Relaxed structures: Zn2PAt

In Zn2PAt, every Zn atom was replaced by Be, Mg or Cd. Each began in the structure of Zn2PAt, and the atoms and the lattice relaxed within its symmetry.

Be2PAt (I-42d), relaxed in PBEsol:
{"group": "I-42d", "cell": {"a": 5.487, "c": 10.767}, "sites": [["At", "4b", 0, 0, 0.5], ["Be", "8d", 0.1611, 0.75, 0.125], ["P", "4a", 0, 0, 0]]}

Mg2PAt (I-42d), relaxed in PBEsol:
{"group": "I-42d", "cell": {"a": 6.342, "c": 12.365}, "sites": [["At", "4b", 0, 0, 0.5], ["Mg", "8d", 0.1637, 0.75, 0.125], ["P", "4a", 0, 0, 0]]}

Cd2PAt (I-42d), relaxed in PBEsol:
{"group": "I-42d", "cell": {"a": 6.403, "c": 12.54}, "sites": [["At", "4b", 0, 0, 0.5], ["Cd", "8d", 0.1595, 0.75, 0.125], ["P", "4a", 0, 0, 0]]}
